Relaxed structures from a DFT study of one Al atom on free-standing pristine monolayer h-BN

They can include metastable forms and reference structures, such as a clean host or a free molecule. Learned potentials proposed many of the starting structures, and made any amorphous part.

A slab (AlB36N36, net moment 1 μB), relaxed in r2SCAN+rVV10:
73
Lattice="14.9964 0 0 -7.4982 12.9873 0 0 0 14" pbc="T T F"
N 3.762 0.714 5.631
N 6.261 0.714 5.627
N 8.76 0.714 5.629
N 11.26 0.713 5.647
B 2.514 1.437 5.635
B 5.012 1.436 5.627
B 7.51 1.435 5.629
B 10.007 1.436 5.639
N 0.013 2.882 5.605
N 2.512 2.879 5.618
N 5.011 2.878 5.622
N 7.511 2.878 5.629
N 10.01 2.878 5.641
N 12.51 2.878 5.65
B -1.235 3.602 5.627
B 1.263 3.602 5.606
B 3.762 3.6 5.616
B 6.261 3.6 5.623
B 8.759 3.6 5.634
B 11.258 3.601 5.641
N -1.238 5.043 5.617
N 1.262 5.044 5.598
N 3.761 5.043 5.606
N 6.261 5.043 5.619
N 8.76 5.043 5.631
N 11.259 5.043 5.632
B -2.487 5.765 5.626
B 0.013 5.765 5.607
B 2.512 5.765 5.602
B 5.011 5.764 5.611
B 7.51 5.764 5.625
B 10.009 5.764 5.632
N -2.487 7.207 5.625
N 0.012 7.207 5.608
N 2.511 7.207 5.6
N 5.011 7.207 5.607
N 7.51 7.207 5.625
N 10.01 7.207 5.631
B -3.737 7.928 5.63
B -1.237 7.929 5.619
B 1.262 7.929 5.605
B 3.761 7.928 5.602
B 6.26 7.928 5.619
B 8.76 7.928 5.631
N -3.737 9.372 5.633
N -1.238 9.372 5.622
N 1.262 9.372 5.608
N 3.76 9.371 5.599
N 6.26 9.371 5.621
N 8.76 9.371 5.635
B -4.987 10.092 5.637
B -2.487 10.093 5.629
B 0.012 10.093 5.618
B 2.511 10.092 5.606
B 5.01 10.091 5.606
B 7.51 10.09 5.638
N -4.987 11.536 5.64
N -2.487 11.536 5.631
N 0.012 11.536 5.622
N 2.511 11.536 5.614
N 5.008 11.533 5.604
B -3.736 12.258 5.635
B -1.237 12.258 5.627
B 1.262 12.257 5.623
B 3.76 12.254 5.624
N 1.264 0.714 5.654
N 13.759 0.713 5.738
B 0.021 1.446 5.685
B 12.5 1.44 5.669
N 7.511 11.535 5.658
B 6.256 12.245 5.684
B -6.235 12.257 5.653
Al 14.014 0.564 8.402

A slab (AlB36N36, net moment 1 μB), relaxed in r2SCAN+rVV10:
73
Lattice="14.9964 0 0 -7.4982 12.9873 0 0 0 14" pbc="T T F"
N 3.744 0.704 5.635
N 6.243 0.704 5.623
N 8.743 0.704 5.616
N 11.242 0.704 5.611
N 13.739 0.701 5.602
B 2.497 1.425 5.649
B 4.995 1.426 5.629
B 7.493 1.426 5.621
B 9.992 1.425 5.619
B 12.491 1.422 5.622
N 2.497 2.869 5.647
N 4.995 2.869 5.626
N 7.494 2.869 5.623
N 9.993 2.869 5.626
N 12.492 2.868 5.645
B 3.747 3.592 5.63
B 6.244 3.591 5.623
B 8.743 3.59 5.626
B 11.24 3.59 5.637
N 1.246 5.037 5.605
N 3.745 5.034 5.616
N 6.244 5.033 5.621
N 8.743 5.033 5.629
N 11.242 5.033 5.641
B -2.506 5.756 5.643
B -0.002 5.757 5.627
B 2.496 5.757 5.605
B 4.994 5.755 5.615
B 7.493 5.755 5.624
B 9.992 5.755 5.634
N -2.505 7.197 5.632
N -0.005 7.198 5.615
N 2.495 7.199 5.597
N 4.994 7.198 5.607
N 7.493 7.197 5.621
N 9.993 7.197 5.632
B -3.755 7.919 5.632
B -1.255 7.92 5.624
B 1.245 7.92 5.605
B 3.745 7.92 5.601
B 6.243 7.919 5.613
B 8.742 7.919 5.627
N -3.754 9.362 5.629
N -1.255 9.362 5.62
N 1.244 9.362 5.603
N 3.744 9.362 5.599
N 6.243 9.362 5.609
N 8.743 9.362 5.627
B -5.004 10.083 5.631
B -2.505 10.083 5.626
B -0.005 10.084 5.612
B 2.494 10.084 5.601
B 4.994 10.083 5.602
B 7.493 10.083 5.621
N -5.004 11.526 5.635
N -2.505 11.527 5.627
N -0.005 11.527 5.614
N 2.494 11.527 5.603
N 4.993 11.526 5.598
N 7.493 11.526 5.623
B -6.254 12.245 5.64
B -3.754 12.247 5.633
B -1.255 12.248 5.622
B 1.245 12.248 5.611
B 3.744 12.247 5.603
B 6.242 12.246 5.606
N 1.245 0.703 5.659
B -0.01 1.413 5.681
N -0.004 2.868 5.736
B -1.264 3.595 5.67
B 1.254 3.6 5.684
N -1.254 5.033 5.653
Al 0.268 2.716 8.403

A slab (AlB36N36, net moment 1 μB), relaxed in r2SCAN+rVV10:
73
Lattice="14.9964 0 0 -7.4982 12.9873 0 0 0 14" pbc="T T F"
N 3.744 0.721 5.606
N 6.24 0.722 5.599
N 8.738 0.722 5.601
N 11.236 0.722 5.599
N 13.733 0.721 5.606
B 4.992 1.444 5.608
B 7.489 1.444 5.603
B 9.987 1.444 5.603
B 12.484 1.444 5.607
N 4.99 2.887 5.623
N 7.489 2.887 5.61
N 9.988 2.887 5.609
N 12.486 2.887 5.62
B -1.262 3.61 5.635
B 3.742 3.61 5.639
B 6.24 3.608 5.621
B 8.738 3.608 5.614
B 11.237 3.608 5.619
N -1.26 5.052 5.631
N 1.24 5.051 5.638
N 3.74 5.052 5.635
N 6.239 5.052 5.627
N 8.738 5.052 5.623
N 11.237 5.052 5.624
B -2.51 5.773 5.628
B -0.011 5.773 5.633
B 2.49 5.773 5.635
B 4.99 5.773 5.631
B 7.489 5.773 5.628
B 9.988 5.773 5.627
N -2.51 7.216 5.627
N -0.01 7.216 5.627
N 2.49 7.216 5.629
N 4.989 7.216 5.63
N 7.489 7.216 5.634
N 9.988 7.216 5.632
B -3.759 7.937 5.63
B -1.26 7.938 5.625
B 1.24 7.938 5.625
B 3.74 7.937 5.628
B 6.239 7.937 5.633
B 8.738 7.936 5.637
N -3.759 9.381 5.63
N -1.26 9.38 5.62
N 1.24 9.38 5.617
N 3.739 9.38 5.622
N 6.239 9.381 5.633
N 8.738 9.381 5.644
B -5.008 10.1 5.641
B -2.509 10.102 5.623
B -0.01 10.102 5.614
B 2.489 10.102 5.615
B 4.988 10.102 5.625
B 7.488 10.1 5.644
N -5.009 11.545 5.65
N -2.509 11.545 5.614
N -0.01 11.545 5.605
N 2.489 11.545 5.606
N 4.989 11.545 5.617
B -3.755 12.267 5.626
B -1.259 12.267 5.606
B 1.24 12.267 5.603
B 3.738 12.267 5.607
B 6.235 12.268 5.628
N 1.24 0.723 5.738
B -0.024 1.446 5.685
B 2.503 1.446 5.684
N -0.011 2.889 5.653
N 2.491 2.888 5.659
B 1.24 3.611 5.652
N 7.488 11.546 5.653
B -6.258 12.257 5.672
Al 1.236 1.031 8.401

A slab (AlB36N36, net moment 1 μB), relaxed in r2SCAN+rVV10:
73
Lattice="14.9964 0 0 -7.4982 12.9873 0 0 0 14" pbc="T T F"
N 1.253 0.723 5.62
N 3.752 0.724 5.624
N 6.251 0.724 5.629
N 8.751 0.723 5.638
N 13.753 0.72 5.61
B 0.004 1.441 5.631
B 2.503 1.444 5.628
B 5.002 1.445 5.628
B 7.5 1.445 5.635
N 2.502 2.888 5.635
N 5.001 2.888 5.63
N 7.5 2.888 5.635
B 1.255 3.61 5.645
B 3.752 3.61 5.633
B 6.251 3.61 5.631
B 8.748 3.611 5.64
N 1.252 5.052 5.644
N 3.752 5.053 5.633
N 6.251 5.053 5.627
N 8.75 5.053 5.623
N 11.249 5.057 5.607
B -2.499 5.777 5.627
B 0.004 5.776 5.642
B 2.503 5.774 5.637
B 5.002 5.774 5.628
B 7.501 5.775 5.621
B 9.999 5.777 5.609
N -2.497 7.217 5.616
N 0.003 7.217 5.631
N 2.502 7.217 5.631
N 5.002 7.217 5.622
N 7.501 7.217 5.61
N 10 7.218 5.601
B -3.747 7.939 5.607
B -1.247 7.939 5.624
B 1.253 7.939 5.63
B 3.752 7.938 5.626
B 6.251 7.939 5.614
B 8.75 7.939 5.605
N -3.746 9.382 5.607
N -1.247 9.382 5.62
N 1.252 9.381 5.627
N 3.752 9.381 5.624
N 6.251 9.381 5.61
N 8.751 9.382 5.602
B -4.996 10.103 5.605
B -2.497 10.103 5.615
B 0.003 10.103 5.625
B 2.502 10.102 5.627
B 5.002 10.102 5.619
B 7.501 10.102 5.605
N -4.996 11.546 5.609
N -2.496 11.546 5.618
N 0.003 11.546 5.627
N 2.502 11.545 5.631
N 5.002 11.545 5.621
N 7.502 11.545 5.602
B -6.246 12.267 5.61
B -3.746 12.267 5.617
B -1.247 12.268 5.625
B 1.253 12.267 5.633
B 3.752 12.264 5.636
B 6.253 12.265 5.609
N 11.249 0.722 5.655
B 9.999 1.444 5.653
B 12.504 1.432 5.689
N 0.002 2.888 5.655
N 9.999 2.888 5.66
N 12.499 2.888 5.742
B -1.238 3.615 5.675
B 11.241 3.62 5.687
N -1.247 5.052 5.651
Al 12.227 2.732 8.399

A slab (AlB36N36, net moment 1 μB), relaxed in r2SCAN+rVV10:
73
Lattice="14.9964 0 0 -7.4982 12.9873 0 0 0 14" pbc="T T F"
Al 7.513 11.874 5.598
N 1.252 0.736 8.342
N 13.747 0.736 8.344
B 0.001 1.458 8.347
N 6.25 9.393 8.345
N 8.749 9.393 8.35
B 7.5 10.104 8.327
N 7.5 11.558 8.26
B -6.233 12.281 8.316
B 6.236 12.281 8.312
N 3.751 0.734 8.38
N 6.25 0.734 8.391
N 8.749 0.734 8.39
N 11.248 0.734 8.377
B 2.504 1.457 8.363
B 5.001 1.456 8.381
B 7.5 1.456 8.386
B 9.998 1.456 8.38
B 12.495 1.457 8.362
N 0.001 2.899 8.362
N 2.501 2.899 8.367
N 5.001 2.899 8.374
N 7.5 2.899 8.377
N 9.999 2.899 8.374
N 12.498 2.899 8.367
B -1.249 3.621 8.366
B 1.252 3.621 8.366
B 3.752 3.621 8.37
B 6.25 3.62 8.372
B 8.749 3.62 8.372
B 11.248 3.621 8.371
N -1.248 5.063 8.372
N 1.251 5.063 8.371
N 3.751 5.064 8.37
N 6.25 5.063 8.366
N 8.749 5.064 8.367
N 11.248 5.064 8.372
B -2.498 5.785 8.374
B 0.001 5.785 8.375
B 2.501 5.785 8.372
B 5 5.784 8.367
B 7.5 5.784 8.363
B 9.999 5.785 8.369
N -2.498 7.228 8.38
N 0.001 7.228 8.382
N 2.501 7.228 8.377
N 5 7.228 8.366
N 7.5 7.228 8.355
N 9.999 7.228 8.369
B -3.747 7.949 8.377
B -1.248 7.949 8.386
B 1.251 7.949 8.384
B 3.75 7.949 8.373
B 6.249 7.947 8.355
B 8.75 7.947 8.358
N -3.747 9.392 8.386
N -1.248 9.392 8.395
N 1.251 9.392 8.393
N 3.75 9.392 8.381
B -4.994 10.115 8.375
B -2.497 10.114 8.395
B 0.001 10.114 8.396
B 2.5 10.114 8.391
B 4.997 10.115 8.369
N -4.993 11.556 8.397
N -2.497 11.557 8.402
N 0.001 11.557 8.399
N 2.5 11.557 8.398
N 4.996 11.556 8.39
B -3.745 12.278 8.394
B -1.248 12.279 8.397
B 1.25 12.279 8.395
B 3.748 12.279 8.39
